Relaxed structures from a DFT study of an O vacancy near the interface of SiO2 on 4H-SiC(1-100)

They can include metastable forms and reference structures, such as a clean host or a free molecule. Learned potentials proposed many of the starting structures, and made any amorphous part.

A periodic cell (C80H4O68Si112, charge +1, net moment 1 μB), relaxed in HSE06:
264
Lattice="12.3112 0 0 0 10.0772 0 -0.1149 0.7693 25.09" pbc="T T T"
Si 7.646 5.165 0.182
Si 4.524 5.273 0.169
C 7.772 7.074 0.204
C 1.497 7.179 0.246
C 4.614 7.19 0.158
H 3.039 10.023 0.187
Si 1.484 5.29 0.321
Si 10.761 5.148 0.358
C 10.748 7.039 0.372
C 6.086 4.566 1.042
Si 3.025 2.785 1.113
C 9.162 4.547 1.14
Si 6.171 7.738 1.066
Si 3.057 7.753 1.141
Si -0.005 2.648 1.165
Si 9.216 2.711 1.242
C -0.003 4.534 1.182
C 3.045 4.673 1.187
Si 9.225 7.75 1.211
Si 12.287 7.756 1.192
C 3.047 9.621 1.208
C 6.174 9.641 1.218
C 12.24 9.636 1.201
C 9.195 9.653 1.188
Si 6.121 2.71 1.256
C 1.542 2.083 2.03
C 4.556 2.079 1.984
Si 1.502 0.189 2.052
Si 4.58 0.182 2.052
Si 7.69 0.175 2.123
Si 10.735 0.183 2.108
C 7.659 2.07 2.072
C 10.756 2.078 2.079
Si 6.119 5.211 2.897
Si 9.193 5.213 2.927
C 3.061 7.131 2.923
C 6.156 7.108 2.86
C 12.292 7.098 2.947
Si 3.049 5.245 2.954
Si 12.291 5.198 2.955
C 9.216 7.107 2.957
Si 1.52 2.704 3.817
Si 4.58 2.708 3.815
Si 10.754 2.702 3.843
C 1.519 4.591 3.842
C 4.593 4.592 3.803
C 7.653 4.589 3.804
C 10.735 4.588 3.819
Si 1.518 7.741 3.832
Si 4.604 7.742 3.795
Si 7.676 7.726 3.825
Si 10.758 7.728 3.847
C 1.506 9.63 3.825
C 4.6 9.632 3.816
Si 7.664 2.707 3.856
C 7.677 9.615 3.861
C 10.742 9.617 3.857
Si 3.049 0.175 4.709
Si 6.13 0.178 4.721
Si 9.216 0.174 4.747
Si 12.287 0.18 4.729
C -0.02 2.077 4.708
C 3.052 2.072 4.691
C 6.12 2.073 4.686
C 9.21 2.073 4.715
Si 1.51 5.222 5.62
Si 4.592 5.221 5.591
Si 7.665 5.222 5.597
Si 10.743 5.221 5.602
C 1.516 7.115 5.608
C 4.603 7.116 5.572
C 7.673 7.111 5.592
C 10.752 7.111 5.611
Si -0.029 2.703 6.485
Si 3.047 2.7 6.473
Si 6.129 2.699 6.466
Si 9.215 2.702 6.498
C 3.057 4.59 6.491
C 6.125 4.585 6.461
C 9.21 4.59 6.479
C 12.273 4.591 6.495
Si -0.026 7.737 6.508
Si 3.061 7.735 6.487
Si 6.137 7.739 6.479
Si 9.214 7.738 6.496
C -0.026 9.625 6.496
C 3.05 9.625 6.479
C 6.135 9.626 6.481
C 9.219 9.626 6.506
C 1.502 2.074 7.35
C 4.592 2.071 7.32
C 7.668 2.074 7.347
C 10.756 2.083 7.39
Si 1.51 10.257 7.378
Si 4.591 10.254 7.357
Si 7.676 10.258 7.375
Si 10.757 10.261 7.4
Si 6.125 5.22 8.235
C 6.147 7.111 8.24
Si 3.056 5.218 8.283
Si 9.213 5.224 8.264
Si 12.264 5.221 8.283
C -0.035 7.114 8.285
C 3.065 7.112 8.266
C 9.214 7.116 8.265
Si 1.49 2.693 9.124
Si 4.596 2.7 9.077
Si 7.667 2.703 9.12
C 1.492 4.583 9.143
C 7.659 4.59 9.089
Si 4.625 7.726 9.142
C 4.599 9.61 9.116
C 7.684 9.629 9.139
Si 10.756 2.709 9.184
C 4.611 4.589 9.16
C 10.73 4.6 9.206
Si 1.516 7.738 9.153
Si 7.678 7.744 9.15
Si 10.734 7.744 9.185
C 1.504 9.624 9.151
C 10.761 9.633 9.172
C 3.056 2.041 9.902
C 6.112 2.065 9.947
C 9.199 2.076 10.011
Si 3.063 10.222 10.006
Si 6.132 10.26 9.988
Si 9.221 10.27 10.043
C -0.011 2.092 10.099
Si -0.019 10.266 10.084
Si 7.65 5.23 10.838
Si 1.483 5.23 10.913
C 1.52 7.121 10.925
C 4.668 7.108 10.922
C 7.683 7.129 10.928
Si 4.65 5.215 10.975
Si 10.718 5.253 11.016
C 10.712 7.146 10.986
Si 3.038 2.694 11.601
Si 6.07 2.672 11.701
C 3.035 4.582 11.73
C 6.141 9.675 11.749
Si 9.212 2.682 11.785
C 6.209 4.544 11.841
C 9.12 4.561 11.774
Si 3.113 7.691 11.767
Si -0.029 7.757 11.803
Si 6.178 7.802 11.823
C 3.078 9.563 11.783
C 9.224 9.693 11.828
Si -0.01 2.748 11.918
C -0.045 4.644 11.919
Si 9.175 7.817 11.867
C -0.015 9.621 11.877
C 1.618 2.046 12.643
C 4.517 2.088 12.576
C 7.606 2.119 12.622
Si 4.595 10.276 12.64
C 10.738 2.084 12.703
Si 1.574 10.217 12.683
Si 7.651 10.331 12.659
Si 10.765 10.29 12.786
O 8.694 4.94 13.124
O 3.283 6.918 13.216
O 12.236 7.096 13.3
Si 2.987 5.329 13.437
O 6.386 7.504 13.448
Si 7.155 4.443 13.505
O 8.97 7.565 13.495
Si 0.08 5.503 13.608
H 10.67 2.474 13.727
O 2.125 2.523 13.922
O 7.315 2.832 13.858
H 4.635 9.824 14.044
Si 3.764 2.775 14.111
O 1.562 5.243 14.177
O 1.738 9.709 14.21
O 7.61 9.726 14.172
O 4 4.399 14.307
Si 7.656 8.101 14.322
O 10.825 9.832 14.357
O 6.628 5.118 14.836
O 11.389 5.089 14.801
O 4.2 2.085 15.476
O 2.796 7.742 15.749
Si 1.769 9.003 15.66
O 7.655 7.832 15.915
Si 11.189 9.421 15.887
O 0.241 8.539 15.957
Si 11.346 4.689 16.367
Si 6.113 5.162 16.363
O 11.02 3.107 16.458
O 5.084 6.412 16.456
O 9.959 8.686 16.599
O 2.297 10.103 16.739
O 11.509 0.628 16.793
Si 3.996 7.529 16.83
Si 4.21 2.839 16.909
O 5.494 3.789 16.949
O 2.964 3.85 17.099
O 0.463 4.93 17.128
O 10.146 5.464 17.103
O 4.635 9.025 17.089
O 7.444 5.266 17.221
Si 8.506 8.362 17.225
Si 11.697 2.042 17.466
O 0.934 2.427 17.713
Si 3.604 10.154 17.705
Si 1.539 3.925 17.829
O 4.199 1.57 17.918
Si 8.801 5.544 17.993
O 7.781 9.649 17.955
O 3.275 7.111 18.226
O 8.664 7.149 18.325
O 11.035 2.148 18.93
O 8.869 4.386 19.147
O 3.2 9.61 19.18
O 1.807 4.334 19.369
Si 8.009 10.222 19.484
Si 3.329 8.036 19.552
O 9.575 9.805 19.637
O 7.878 1.804 19.777
O 4.79 7.791 20.192
Si 8.548 3.268 20.3
O 11.68 8.181 20.378
Si 11.27 2.183 20.527
O 2.068 7.648 20.458
O 7 9.337 20.459
Si 10.659 9.4 20.755
Si 1.201 4.35 20.859
O 0.186 3.104 21.02
O 11.515 0.669 21.061
O 9.892 2.817 21.088
O 0.401 5.754 21.054
Si 0.608 7.361 21.066
Si 6.099 8.104 21.069
O 6.91 6.71 21.28
O 7.772 4.202 21.43
O 2.431 4.151 21.94
O 9.666 9.003 21.965
Si 7.788 5.662 22.16
O 9.218 6.447 22.38
O 5.509 8.438 22.54
O 0.633 7.887 22.585
Si 9.368 7.914 23.079
O 2.932 8.991 23.137
Si 2.742 4.509 23.48
Si 4.461 8.942 23.625
O 7.307 5.453 23.719
Si 1.399 8.791 23.652
O 0.757 10.299 23.696
O 4.098 5.415 23.753
O 4.934 10.537 23.805
O 10.486 0.886 23.913
O 7.612 1.01 23.902
O 1.463 5.41 23.92
O 8.001 8.284 23.936
H 10.691 5.499 24.038
O 10.642 8.127 24.063
Si 6.171 1.045 24.63
Si 11.984 1.039 24.576
Si 9.083 1.236 24.634
O 2.897 3.261 24.558
O -0.086 2.653 24.778
O 9.081 2.854 24.83

A periodic cell (C80H4O68Si112), relaxed in HSE06:
264
Lattice="12.3112 0 0 0 10.0772 0 -0.1149 0.7693 25.09" pbc="T T T"
Si 7.632 5.154 0.192
Si 4.54 5.278 0.164
C 7.769 7.067 0.211
C 4.62 7.207 0.159
H 3.046 10.022 0.207
Si 1.486 5.287 0.324
C 1.5 7.178 0.251
Si 10.753 5.139 0.364
C 10.749 7.03 0.374
C 6.08 4.525 1.02
Si 6.114 2.573 1.061
Si 3.039 2.774 1.122
C 9.159 4.538 1.146
Si 3.065 7.749 1.145
Si 6.175 7.767 1.069
Si 12.3 2.641 1.171
C -0.005 4.528 1.183
C 3.047 4.671 1.182
Si 9.221 7.747 1.211
Si 12.287 7.751 1.193
C 3.042 9.612 1.225
C 6.17 9.641 1.231
C 9.192 9.642 1.2
C 12.233 9.63 1.209
Si 9.199 2.696 1.255
C 1.538 2.078 2.031
C 4.553 2.072 1.996
Si 1.5 0.183 2.054
Si 4.586 0.176 2.062
Si 7.678 0.167 2.129
Si 10.725 0.176 2.112
C 7.653 2.058 2.076
C 10.754 2.071 2.088
Si 3.054 5.235 2.949
Si 6.116 5.177 2.859
Si 9.187 5.202 2.925
C 3.061 7.121 2.928
C 6.157 7.086 2.856
Si 12.289 5.189 2.955
C 9.216 7.096 2.959
C 12.292 7.089 2.95
Si 1.522 2.693 3.816
Si 4.581 2.69 3.786
Si 7.655 2.688 3.828
Si 10.749 2.691 3.845
C 1.519 4.582 3.842
C 4.592 4.579 3.8
C 7.649 4.574 3.8
C 10.734 4.578 3.822
Si 1.519 7.733 3.829
Si 4.612 7.727 3.789
Si 7.669 7.712 3.819
Si 10.755 7.719 3.844
C 1.502 9.622 3.83
C 4.596 9.617 3.83
C 7.677 9.6 3.873
C 10.741 9.607 3.864
Si 3.049 0.167 4.708
Si 6.128 0.168 4.718
Si 9.21 0.166 4.746
Si 12.285 0.171 4.728
C -0.021 2.068 4.712
C 3.053 2.063 4.694
C 6.117 2.061 4.687
C 9.205 2.063 4.719
Si 1.511 5.212 5.615
Si 4.595 5.208 5.578
Si 7.661 5.208 5.583
Si 10.741 5.212 5.598
C 1.516 7.106 5.61
C 4.603 7.103 5.575
C 7.672 7.098 5.594
C 10.751 7.101 5.614
Si -0.03 2.693 6.482
Si 3.048 2.69 6.465
Si 6.127 2.687 6.453
Si 9.212 2.691 6.489
C 3.057 4.58 6.49
C 6.123 4.574 6.461
C 9.207 4.58 6.479
C 12.273 4.582 6.495
Si -0.027 7.728 6.503
Si 3.063 7.726 6.482
Si 6.138 7.728 6.473
Si 9.211 7.728 6.492
C -0.027 9.616 6.5
C 3.048 9.615 6.484
C 6.134 9.615 6.486
C 9.218 9.616 6.511
C 4.591 2.062 7.32
C 7.666 2.065 7.347
C 1.502 2.065 7.352
C 10.754 2.074 7.392
Si 1.509 10.248 7.375
Si 4.591 10.245 7.353
Si 7.675 10.249 7.371
Si 10.755 10.252 7.397
Si 6.125 5.21 8.227
C 6.147 7.102 8.241
Si 3.057 5.209 8.275
Si 9.211 5.215 8.257
Si 12.264 5.213 8.277
C -0.035 7.105 8.286
C 3.065 7.103 8.267
C 9.214 7.107 8.266
Si 1.49 2.685 9.119
Si 4.596 2.692 9.07
Si 7.666 2.695 9.112
C 1.492 4.575 9.141
C 7.658 4.582 9.087
Si 1.516 7.73 9.148
Si 4.625 7.718 9.138
Si 7.678 7.735 9.146
C 4.599 9.602 9.117
C 7.684 9.62 9.141
Si 10.755 2.701 9.178
C 4.611 4.58 9.159
C 10.73 4.593 9.204
Si 10.733 7.736 9.18
C 1.504 9.617 9.152
C 10.761 9.625 9.173
C 3.056 2.034 9.901
C 6.112 2.058 9.946
C 9.198 2.068 10.009
Si 3.063 10.214 10.001
Si 6.131 10.252 9.984
Si 9.22 10.263 10.039
C -0.011 2.085 10.099
Si -0.019 10.258 10.08
Si 7.651 5.223 10.832
Si 1.484 5.224 10.907
C 1.52 7.114 10.925
C 4.669 7.102 10.923
C 7.683 7.123 10.929
Si 4.651 5.209 10.969
Si 10.718 5.246 11.009
C 10.712 7.139 10.987
Si 3.038 2.688 11.596
Si 6.071 2.666 11.696
C 3.036 4.577 11.728
C 6.141 9.67 11.749
Si 9.212 2.676 11.778
C 6.21 4.538 11.839
C 9.121 4.555 11.77
Si 3.113 7.685 11.764
Si -0.028 7.751 11.8
Si 6.179 7.796 11.822
C 3.078 9.558 11.783
C 9.225 9.687 11.828
Si -0.009 2.741 11.912
C -0.044 4.638 11.915
Si 9.176 7.811 11.865
C -0.015 9.615 11.877
C 1.619 2.041 12.641
C 4.518 2.083 12.574
C 7.606 2.115 12.619
Si 4.595 10.271 12.636
C 10.738 2.079 12.699
Si 1.575 10.212 12.678
Si 7.652 10.327 12.654
Si 10.766 10.285 12.781
O 8.696 4.935 13.122
O 3.281 6.915 13.217
O 12.238 7.091 13.3
Si 2.987 5.325 13.431
Si 7.156 4.438 13.5
O 6.388 7.503 13.451
O 8.971 7.563 13.496
Si 0.082 5.496 13.601
H 10.67 2.469 13.723
O 2.126 2.517 13.92
O 7.318 2.827 13.857
H 4.635 9.823 14.042
Si 3.765 2.773 14.105
O 1.563 5.237 14.174
O 1.74 9.708 14.209
O 7.612 9.727 14.17
O 4.001 4.397 14.303
Si 7.659 8.102 14.321
O 10.828 9.834 14.357
O 6.635 5.115 14.833
O 11.392 5.081 14.795
O 4.201 2.091 15.476
Si 1.772 9.01 15.661
O 2.796 7.747 15.759
O 7.66 7.841 15.916
Si 11.193 9.43 15.886
O 0.245 8.547 15.96
Si 11.344 4.695 16.364
Si 6.115 5.173 16.357
O 5.089 6.426 16.441
O 11.014 3.115 16.466
O 9.964 8.694 16.598
O 2.301 10.115 16.733
O 11.512 0.639 16.789
Si 4.006 7.542 16.832
Si 4.207 2.852 16.904
O 5.49 3.804 16.945
O 2.959 3.861 17.095
O 0.459 4.938 17.127
O 10.142 5.48 17.083
O 4.641 9.042 17.077
O 7.441 5.28 17.223
Si 8.511 8.375 17.227
Si 11.696 2.05 17.473
O 0.933 2.437 17.711
Si 3.608 10.166 17.7
Si 1.536 3.935 17.833
O 4.199 1.584 17.915
Si 8.804 5.556 17.987
O 7.794 9.665 17.954
O 3.307 7.123 18.236
O 8.67 7.16 18.322
O 11.037 2.152 18.935
O 8.885 4.394 19.131
O 3.205 9.623 19.172
O 1.806 4.346 19.37
Si 8.018 10.241 19.489
Si 3.344 8.053 19.563
O 9.583 9.819 19.643
O 7.888 1.825 19.765
O 4.796 7.825 20.218
Si 8.549 3.291 20.298
O 2.07 7.661 20.443
O 11.689 8.201 20.391
Si 11.268 2.198 20.536
O 7.005 9.365 20.454
Si 10.66 9.414 20.772
Si 1.205 4.365 20.868
O 0.184 3.123 21.014
O 11.512 0.687 21.071
O 9.891 2.841 21.086
O 0.406 5.772 21.051
Si 0.619 7.379 21.077
Si 6.097 8.156 21.108
O 6.896 6.753 21.315
O 7.764 4.239 21.401
O 2.431 4.159 21.942
O 9.666 9.011 21.972
Si 7.788 5.688 22.164
O 9.228 6.46 22.353
O 0.67 7.902 22.59
O 5.512 8.55 22.555
Si 9.372 7.915 23.086
O 2.947 9.055 23.167
Si 2.743 4.513 23.491
O 4.093 5.424 23.744
O 7.33 5.456 23.715
Si 1.419 8.813 23.67
Si 4.484 9.057 23.67
O 0.735 10.302 23.701
O 10.461 0.874 23.924
O 1.456 5.409 23.919
O 8.008 8.268 23.938
O 4.919 10.641 23.878
O 7.576 1.033 23.951
H 10.683 5.493 24.043
O 10.654 8.113 24.061
Si 11.958 1.033 24.586
Si 9.046 1.233 24.642
O 2.892 3.263 24.561
Si 6.128 1.285 24.716
O -0.101 2.647 24.783
O 9.103 2.854 24.838
